Relaxed crystal structures

CaPt (Cmcm), relaxed in r2SCAN:
{"group": "Cmcm", "cell": {"a": 3.943, "b": 10.593, "c": 4.366}, "sites": [["Ca", "4c", 0, 0.1418, 0.25], ["Pt", "4c", 0, 0.4234, 0.25]]}

CaAuP (P63/mmc), relaxed in r2SCAN:
{"group": "P6_3/mmc", "cell": {"a": 4.263, "c": 7.93}, "sites": [["Ca", "2a", 0, 0, 0], ["Au", "2d", "1/3", "2/3", 0.75], ["P", "2c", "1/3", "2/3", 0.25]]}

CaRu2 (Fd-3m), relaxed in r2SCAN:
{"group": "Fd-3m", "origin": 2, "cell": {"a": 7.546}, "sites": [["Ca", "8a", 0.125, 0.125, 0.125], ["Ru", "16d", 0.5, 0.5, 0.5]]}

Ca2Rh3P (R-3m), relaxed in r2SCAN:
{"group": "R-3m", "cell": {"a": 5.488, "c": 11.524}, "sites": [["Ca", "6c", 0, 0, 0.3724], ["Rh", "9d", 0.5, 0, 0.5], ["P", "3a", 0, 0, 0]]}

Ca2Ir3P (R-3m), relaxed in r2SCAN:
{"group": "R-3m", "cell": {"a": 5.485, "c": 11.652}, "sites": [["Ca", "6c", 0, 0, 0.3755], ["Ir", "9d", 0.5, 0, 0.5], ["P", "3a", 0, 0, 0]]}

Ca2Rh3Sb (R-3m), relaxed in r2SCAN:
{"group": "R-3m", "cell": {"a": 5.625, "c": 12.5}, "sites": [["Ca", "6c", 0, 0, 0.3737], ["Rh", "9d", 0.5, 0, 0.5], ["Sb", "3a", 0, 0, 0]]}

CaRh2Sn (Fm-3m), relaxed in r2SCAN:
{"group": "Fm-3m", "cell": {"a": 6.537}, "sites": [["Ca", "4a", 0, 0, 0], ["Sn", "4b", 0.5, 0.5, 0.5], ["Rh", "8c", 0.25, 0.25, 0.25]]}

Ca2RhAg (Fm-3m), relaxed in r2SCAN:
{"group": "Fm-3m", "cell": {"a": 7.053}, "sites": [["Ag", "4a", 0, 0, 0], ["Rh", "4b", 0.5, 0.5, 0.5], ["Ca", "8c", 0.25, 0.25, 0.25]]}

Ca2Rh3Bi (R-3m), relaxed in r2SCAN:
{"group": "R-3m", "cell": {"a": 5.654, "c": 12.87}, "sites": [["Ca", "6c", 0, 0, 0.3755], ["Rh", "9d", 0.5, 0, 0.5], ["Bi", "3a", 0, 0, 0]]}
